Relaxed structures: Fd-3m LuIr2(111) on Fm-3m Cu(111)

1 cell of LuIr2(111) on 4 of Cu(111), with [01-1] along [10-1]; the film is strained by −3.9% and −3.9% in the plane and +3.9% along its normal. The learned potential PET-MAD placed the film on the substrate, for up to three pairs of terminations. DFT then relaxed up to 6 Å on each side of the interface, with the rest of the substrate held and the rest of the film rigid, and the same atoms of each slab alone.

The interface (24 Cu, 12 Ir and 6 Lu atoms), relaxed in r2SCAN+rVV10:
42
Lattice="5.0479 0 0 -2.5239 4.3716 0 0 0 38.4" pbc="T T F"
Cu 1.262 0.724 7.247
Cu 3.787 0.724 7.247
Cu 0.001 2.909 7.247
Cu 2.525 2.909 7.247
Cu 0 1.452 9.275
Cu 2.524 1.452 9.275
Cu -1.262 3.638 9.275
Cu 1.262 3.638 9.275
Cu 0.005 0.002 11.307
Cu 2.529 0.002 11.307
Cu -1.257 2.188 11.307
Cu 1.267 2.188 11.307
Cu 1.274 0.733 13.35
Cu 3.799 0.736 13.353
Cu 0.009 2.921 13.365
Cu 2.538 2.921 13.36
Cu 0.029 1.457 15.416
Cu 2.546 1.458 15.407
Cu -1.241 3.66 15.434
Cu 1.287 3.661 15.407
Cu -1.247 2.181 17.434
Cu 1.293 2.2 17.418
Cu 0.034 0.04 17.508
Cu 2.54 0.036 17.483
Ir 0.031 2.867 19.542
Ir 2.546 2.879 19.61
Ir 3.791 0.745 19.794
Lu 1.278 0.668 21.022
Ir 1.26 3.539 21.821
Lu -1.218 2.13 22.401
Ir -2.408 4.365 23.834
Ir 0.08 4.286 24.088
Ir 1.392 2.151 24.17
Lu -1.157 2.064 25.685
Ir 1.31 0.598 26.274
Lu 1.385 3.499 26.796
Ir 2.708 1.3 28.345
Ir -1.095 3.444 28.398
Ir 0.185 1.262 28.708
Lu 1.371 3.483 30.017
Ir 3.784 2.062 30.75
Lu 1.318 0.584 31.285

The strained slab of Fd-3m LuIr2(111) alone (12 Ir and 6 Lu atoms), relaxed in r2SCAN+rVV10:
18
Lattice="5.0479 0 0 -2.5239 4.3716 0 0 0 25.6" pbc="T T F"
Ir 3.74 0.75 7.019
Ir -0.056 2.925 6.981
Ir 2.484 2.92 7.008
Lu 1.217 0.745 8.311
Ir 1.199 3.644 9.175
Lu 3.761 2.217 9.683
Ir 0.058 0.092 11.18
Ir 2.539 0.052 11.403
Ir 1.305 2.265 11.462
Lu -1.229 2.194 12.999
Ir 1.238 0.727 13.589
Lu 1.313 3.628 14.111
Ir 2.636 1.43 15.659
Ir -1.167 3.574 15.712
Ir 0.113 1.391 16.022
Lu 1.299 3.613 17.332
Ir 3.712 2.192 18.065
Lu 1.246 0.714 18.6

The interface (24 Cu, 12 Ir and 6 Lu atoms), relaxed in r2SCAN+rVV10:
42
Lattice="5.0479 0 0 -2.5239 4.3716 0 0 0 38.4" pbc="T T F"
Cu 1.262 0.724 7.359
Cu 3.787 0.724 7.359
Cu 0.001 2.909 7.359
Cu 2.525 2.909 7.359
Cu 0 1.452 9.387
Cu 2.524 1.452 9.387
Cu -1.262 3.638 9.387
Cu 1.262 3.638 9.387
Cu 0.005 0.002 11.419
Cu 2.529 0.002 11.419
Cu -1.257 2.188 11.419
Cu 1.267 2.188 11.419
Cu 1.269 0.735 13.425
Cu 3.792 0.723 13.483
Cu 0.015 2.924 13.48
Cu 2.52 2.925 13.482
Cu 0.059 1.438 15.484
Cu 2.494 1.436 15.484
Cu -1.246 3.704 15.475
Cu 1.277 3.648 15.652
Cu -1.249 2.206 17.241
Cu 0.037 0.015 17.775
Cu 2.538 0.012 17.811
Cu 1.286 2.183 17.79
Lu -1.188 2.108 19.703
Ir 1.31 3.643 19.98
Lu 1.334 0.647 20.721
Ir 0.072 2.845 22.235
Ir 2.608 2.795 22.161
Ir 3.899 0.604 22.451
Lu 1.364 0.667 23.97
Ir -1.19 2.189 24.5
Lu 1.368 3.606 25.118
Ir 0.153 1.383 26.591
Ir 2.666 1.413 26.806
Ir -1.126 3.562 26.86
Lu 1.358 3.619 28.395
Ir 1.32 0.738 28.931
Lu -1.184 2.177 29.726
Ir 1.339 2.192 31.121
Ir -2.456 4.359 31.115
Ir 0.089 4.359 31.093

The strained slab of Fd-3m LuIr2(111) alone (12 Ir and 6 Lu atoms), relaxed in r2SCAN+rVV10:
18
Lattice="5.0479 0 0 -2.5239 4.3716 0 0 0 25.6" pbc="T T F"
Lu 3.764 2.176 6.963
Ir 1.291 3.703 7.51
Lu 1.232 0.679 8.261
Ir -0.083 2.821 9.587
Ir 2.445 2.821 9.802
Ir 3.756 0.604 9.934
Lu 1.294 0.655 11.476
Ir -1.22 2.193 11.981
Lu 1.334 3.598 12.604
Ir 0.119 1.376 14.077
Ir 2.632 1.406 14.292
Ir -1.16 3.555 14.346
Lu 1.324 3.612 15.881
Ir 1.286 0.731 16.417
Lu -1.218 2.169 17.212
Ir 1.305 2.184 18.607
Ir -2.49 4.352 18.601
Ir 0.055 4.352 18.578
